Relaxed structures: P63/mmc Re(10-10) on Pnma GeSe(100)

4 cells of Re(10-10) on 3 of GeSe(100), with [0001] along [001]; the film is strained by +3.2% and +2.8% in the plane and −1.6% along its normal. The learned potential PET-MAD placed the film on the substrate, for up to three pairs of terminations. DFT then relaxed up to 6 Å on each side of the interface, with the rest of the substrate held and the rest of the film rigid, and the same atoms of each slab alone.

The interface (Ge30Re40Se30), relaxed in r2SCAN+rVV10:
100
Lattice="0 4.5711 0 -11.3563 0 0 0 0 50.4" pbc="T T F"
Ge -8.523 2.819 7.031
Ge -4.737 2.819 7.031
Ge -0.952 2.819 7.031
Se -10.413 4.536 7.243
Se -6.628 4.536 7.243
Se -2.842 4.536 7.243
Se -8.519 2.262 9.504
Se -4.734 2.262 9.504
Se -0.948 2.262 9.504
Ge -10.412 0.552 9.719
Ge -6.627 0.552 9.719
Ge -2.841 0.552 9.719
Ge -8.517 4.04 12.547
Ge -4.732 4.04 12.547
Ge -0.946 4.04 12.547
Se -10.41 2.337 12.815
Se -6.625 2.337 12.815
Se -2.839 2.337 12.815
Se -8.517 0.052 15.043
Se -4.732 0.052 15.043
Se -0.946 0.052 15.043
Ge -10.41 1.754 15.311
Ge -6.625 1.754 15.311
Ge -2.839 1.754 15.311
Ge -8.517 2.817 17.999
Ge -4.732 2.817 17.999
Ge -0.946 2.817 17.999
Se -10.41 4.519 18.267
Se -6.625 4.519 18.267
Se -2.839 4.519 18.267
Se -8.517 2.234 20.495
Se -4.732 2.234 20.495
Se -0.946 2.234 20.495
Ge -10.41 0.531 20.763
Ge -6.625 0.531 20.763
Ge -2.839 0.531 20.763
Ge -8.517 4.04 23.451
Ge -4.732 4.04 23.451
Ge -0.946 4.04 23.451
Se -10.41 2.337 23.719
Se -6.625 2.337 23.719
Se -2.839 2.337 23.719
Se -8.517 0.052 25.947
Se -4.732 0.052 25.947
Se -0.946 0.052 25.947
Ge -10.41 1.754 26.215
Ge -6.625 1.754 26.215
Ge -2.839 1.754 26.215
Ge -8.479 2.838 28.708
Ge -0.97 2.839 28.708
Ge -4.723 2.838 29.168
Se -10.403 4.418 29.185
Se -6.618 4.52 29.274
Se -2.83 4.522 29.275
Se -8.666 2.112 31.221
Se -0.779 2.112 31.221
Ge -7.297 0.132 31.74
Ge -2.147 0.132 31.74
Ge -10.4 0.218 31.764
Se -4.721 2.391 31.816
Re -8.944 3.457 33.382
Re -0.499 3.457 33.382
Re -6.118 3.582 33.533
Re -3.325 3.582 33.533
Re -10.399 1.248 34.205
Re -4.721 1.209 34.215
Re -7.56 1.26 34.242
Re -1.882 1.26 34.242
Re -10.4 3.511 35.702
Re -7.586 3.54 35.758
Re -1.857 3.54 35.758
Re -4.721 3.567 35.797
Re -6.142 1.245 36.503
Re -3.3 1.245 36.503
Re -8.989 1.274 36.513
Re -0.453 1.274 36.513
Re -8.986 3.521 38.087
Re -6.149 3.526 38.101
Re -3.293 3.526 38.101
Re -0.455 3.521 38.087
Re -10.4 1.248 38.852
Re -7.56 1.248 38.852
Re -4.721 1.248 38.852
Re -1.882 1.248 38.852
Re -10.397 3.531 40.443
Re -7.558 3.531 40.443
Re -4.719 3.531 40.443
Re -1.88 3.531 40.443
Re -8.978 1.243 41.219
Re -6.139 1.243 41.219
Re -3.3 1.243 41.219
Re -0.461 1.243 41.219
Re -8.98 3.531 42.785
Re -6.141 3.531 42.785
Re -3.302 3.531 42.785
Re -0.463 3.531 42.785
Re -10.401 1.242 43.362
Re -7.562 1.242 43.362
Re -4.723 1.242 43.362
Re -1.884 1.242 43.362

The strained slab of P63/mmc Re(10-10) alone (Re40), relaxed in r2SCAN+rVV10:
40
Lattice="0 4.5711 0 -11.3563 0 0 0 0 23.04" pbc="T T F"
Re -8.977 3.5 6.644
Re -6.138 3.5 6.644
Re -3.299 3.5 6.644
Re -0.46 3.5 6.644
Re -10.395 1.215 7.214
Re -7.556 1.215 7.214
Re -4.717 1.215 7.214
Re -1.878 1.215 7.214
Re -10.394 3.499 8.829
Re -7.555 3.499 8.829
Re -4.716 3.499 8.829
Re -1.877 3.499 8.829
Re -8.975 1.214 9.522
Re -6.136 1.214 9.522
Re -3.297 1.214 9.522
Re -0.458 1.214 9.522
Re -8.976 3.5 11.165
Re -6.136 3.5 11.165
Re -3.297 3.5 11.165
Re -0.458 3.5 11.165
Re -10.395 1.215 11.892
Re -7.556 1.215 11.892
Re -4.717 1.215 11.892
Re -1.878 1.215 11.892
Re -10.393 3.498 13.483
Re -7.554 3.498 13.483
Re -4.715 3.498 13.483
Re -1.876 3.498 13.483
Re -8.974 1.21 14.259
Re -6.135 1.21 14.259
Re -3.296 1.21 14.259
Re -0.457 1.21 14.259
Re -8.976 3.498 15.825
Re -6.137 3.498 15.825
Re -3.298 3.498 15.825
Re -0.459 3.498 15.825
Re -10.397 1.209 16.403
Re -7.558 1.209 16.403
Re -4.719 1.209 16.403
Re -1.88 1.209 16.403
